Relaxed structures from a DFT study of these cases:
- the reaction Ru(tmm)(CO)3 → Ru(tmm)(CO)2* + CO (Ru(tmm)(CO)3 = tricarbonyl(trimethylenemethane)ruthenium) on methylated amorphous SiO2 (a model of SiOCH), with 2.8 Si-CH3 and 1.4 OH per nm²
- the reaction O-H* + Ru(tmm)(CO)3 → O-Ru(CO)3(tmm·H)* (Ru(tmm)(CO)3 = tricarbonyl(trimethylenemethane)ruthenium) on methylated amorphous SiO2 (a model of SiOCH), with 2.8 Si-CH3 and 1.4 OH per nm²
- tricarbonyl(trimethylenemethane)ruthenium adsorbed on methylated amorphous SiO2 (a model of SiOCH), with 2.8 Si-CH3 and 1.4 OH per nm²

They can include metastable forms and reference structures, such as a clean host or a free molecule. Learned potentials proposed many of the starting structures, and made any amorphous part.

A slab (C10H26O58RuSi29), relaxed in r2SCAN+rVV10 with the first 34 atoms held:
124
Lattice="12.0481 0 0 -0.1842 12.0409 0 0 0 32.5" pbc="T T F"
H 6.495 8.504 6
H 1.397 2.37 6.221
H 5.891 4.253 6.189
H 11.44 11.547 6.236
O 0.269 11.59 6.618
O 0.771 2.226 6.933
O 8.161 3.645 7.092
H 10.634 4.226 7.212
Si 6.606 3.958 7.436
Si 6.571 8.685 7.449
Si 0.771 0.764 7.654
O 7.192 10.182 7.744
H 2.94 4.14 7.884
Si 9.444 3.98 8.027
O 5.941 2.668 8.148
O 7.549 7.546 8.092
O 5.076 8.57 8.086
O 2.237 0.405 8.21
O 6.488 5.182 8.481
O 9.145 0.083 8.704
O 11.695 0.874 8.784
O 9.067 5.368 8.81
O 3.884 10.753 8.875
O 9.703 2.679 8.951
Si 7.654 6.183 8.968
Si 7.948 10.878 9.001
Si 3.326 0.06 9.347
Si 10.2 1.178 9.301
Si 4.285 9.267 9.312
O 8.806 9.659 9.647
O 2.968 8.441 9.835
O 6.863 11.426 10.101
O 5.329 9.28 10.562
O 2.308 11.819 10.685
Si 3.018 4.299 9.33
O 3.015 5.893 9.468
O 4.472 1.164 9.661
Si 5.366 2.513 9.669
O 4.386 3.746 9.99
O 1.805 3.595 10.147
O 7.306 6.461 10.516
Si 2.852 7.023 10.58
O 6.534 2.617 10.811
O 10.332 1.094 10.903
Si 9.199 9.477 11.214
O 1.41 6.787 11.289
O 11.729 3.277 11.541
O 10.678 10.023 11.488
O 4.137 7.033 11.583
Si 1.303 3.318 11.664
O 9.017 7.964 11.718
Si 7.093 11.468 11.715
Si 10.464 2.353 11.91
O 9.035 3.165 11.853
Si 4.97 8.403 11.919
Si 7.579 2.41 12.035
Si 7.672 7.087 11.954
Si 2.002 0.29 12.133
O 7.947 0.845 12.065
O 8.175 10.351 12.096
O 1.954 1.924 12.213
O 0.312 11.823 12.342
O 6.41 7.966 12.516
O 1.702 4.571 12.642
O 5.863 11.277 12.742
Si 1.172 6.119 12.756
Si 11.436 10.592 12.793
O 3.981 9.254 12.866
O 7.994 5.959 13.039
O 0.265 9.343 13.306
O 2.734 11.617 13.26
O 10.747 1.831 13.403
O 11.718 6.111 13.368
O 7.085 2.759 13.538
H 9.187 3.898 13.737
O 1.947 7.173 13.736
O 10.395 11.235 13.889
Si 3.358 10.283 13.958
Si 1.146 8.472 14.357
Si 5.966 11.253 14.411
Si 10.3 0.693 14.455
O 9.159 4.277 14.626
Si 8.502 5.78 14.58
H 7.058 9.12 14.711
H 8.276 10.384 14.736
O 6.232 0.736 14.924
O 8.788 1.032 14.87
Si 7.373 1.88 14.922
Si 11.308 6.478 14.943
O 9.724 6.807 14.929
O 2.273 9.497 14.878
O 4.529 10.728 14.948
C 7.267 10.135 15.052
O 0.089 7.831 15.397
H 6.229 5.538 15.468
O 11.31 0.853 15.748
H 6.889 7.153 15.747
H 11.339 4.18 15.767
C 7.126 6.088 15.753
H 11.442 1.751 16.067
H 0.849 4.993 16.058
C 11.811 5.113 16.074
H 7.232 10.141 16.144
C 7.205 2.798 16.495
H 6.303 3.41 16.496
H 8.06 3.427 16.722
H 7.393 5.821 16.776
H 1.696 11.545 16.825
H 11.515 5.335 17.102
O 9.716 9.027 17.051
C 10.201 10.063 17.186
H 7.101 2.055 17.288
H 1.257 9.924 17.575
C 1.126 10.999 17.569
Ru 11.021 11.681 17.69
H 1.222 1.611 17.98
C 9.621 0.371 18.382
C 0.639 1.013 18.675
C 0.736 11.657 18.766
O 8.675 0.761 18.916
C 11.804 10.926 19.54
H 0.27 1.53 19.552
H 11.89 9.847 19.586
H 11.394 11.395 20.426

A slab (C11H26O59RuSi29), relaxed in r2SCAN+rVV10 with the first 34 atoms held:
126
Lattice="12.0481 0 0 -0.1842 12.0409 0 0 0 32.5" pbc="T T F"
H 6.495 8.504 6
H 1.397 2.37 6.221
H 5.891 4.253 6.189
H 11.44 11.547 6.236
O 0.269 11.59 6.618
O 0.771 2.226 6.933
O 8.161 3.645 7.092
H 10.634 4.226 7.212
Si 6.606 3.958 7.436
Si 6.571 8.685 7.449
Si 0.771 0.764 7.654
O 7.192 10.182 7.744
H 2.94 4.14 7.884
Si 9.444 3.98 8.027
O 5.941 2.668 8.148
O 7.549 7.546 8.092
O 5.076 8.57 8.086
O 2.237 0.405 8.21
O 6.488 5.182 8.481
O 9.145 0.083 8.704
O 11.695 0.874 8.784
O 9.067 5.368 8.81
O 3.884 10.753 8.875
O 9.703 2.679 8.951
Si 7.654 6.183 8.968
Si 7.948 10.878 9
Si 3.326 0.06 9.346
Si 10.2 1.178 9.301
Si 4.285 9.267 9.312
O 8.806 9.659 9.647
O 2.968 8.441 9.835
O 6.863 11.426 10.101
O 5.329 9.28 10.562
O 2.308 11.819 10.685
Si 3.012 4.297 9.332
O 3.009 5.892 9.465
O 4.473 1.164 9.662
Si 5.365 2.515 9.668
O 4.381 3.745 9.99
O 1.801 3.597 10.157
O 7.311 6.464 10.517
Si 2.853 7.022 10.579
O 6.539 2.631 10.801
O 10.323 1.085 10.905
Si 9.207 9.483 11.211
O 1.412 6.792 11.29
O 10.687 10.03 11.472
O 11.731 3.249 11.557
O 4.142 7.027 11.576
Si 1.302 3.313 11.675
O 9.022 7.971 11.721
Si 7.094 11.466 11.713
Si 10.466 2.325 11.935
O 9.042 3.153 11.877
Si 4.971 8.397 11.917
Si 7.575 2.416 12.032
Si 7.679 7.092 11.954
Si 2.012 0.292 12.135
O 7.926 0.85 12.065
O 8.185 10.358 12.095
O 1.976 1.928 12.223
O 0.32 11.835 12.344
O 6.413 7.966 12.517
O 1.685 4.576 12.65
O 5.866 11.258 12.74
Si 1.157 6.125 12.753
Si 11.438 10.604 12.782
O 3.972 9.238 12.865
O 8.008 5.963 13.036
O 11.692 6.138 13.343
O 0.275 9.354 13.287
O 2.752 11.609 13.252
O 10.75 1.804 13.427
O 7.052 2.771 13.527
H 9.214 3.887 13.74
O 1.928 7.171 13.745
O 10.394 11.232 13.873
Si 3.356 10.271 13.956
Si 1.133 8.479 14.352
Si 5.964 11.246 14.405
Si 10.285 0.676 14.493
O 9.16 4.267 14.628
Si 8.498 5.765 14.58
H 7.06 9.128 14.744
H 8.284 10.387 14.716
O 8.744 1.021 14.825
O 6.193 0.738 14.911
Si 7.347 1.877 14.895
Si 11.304 6.481 14.929
O 2.262 9.501 14.882
O 4.54 10.692 14.944
O 9.711 6.794 14.964
C 7.282 10.149 15.059
H 6.226 5.447 15.441
O 0.054 7.855 15.383
H 3.285 1.694 15.472
H 1.552 1.069 15.58
H 11.5 4.152 15.664
C 7.092 6.046 15.726
H 6.799 7.097 15.681
O 11.172 0.746 15.845
C 2.524 1.177 16.045
H 0.911 5.088 16.046
C 11.866 5.114 16.022
H 7.262 10.181 16.151
H 10.963 1.434 16.484
C 7.206 2.775 16.488
H 6.277 3.344 16.554
H 8.042 3.441 16.678
H 7.345 5.82 16.762
C 2.938 0.203 17.005
H 11.516 5.256 17.046
H 4.936 1.014 17.147
H 7.182 2.018 17.277
H 0.731 11.565 17.376
C 4.148 0.518 17.697
O 3.794 4.496 17.678
C 1.709 11.708 17.818
C 3.259 3.509 17.91
Ru 2.395 1.825 18.191
C 0.583 2.388 18.186
O 11.505 2.628 18.162
H 4.274 11.922 18.517
H 1.973 11.051 18.638
C 2.598 1.721 20.094
O 2.744 1.622 21.224
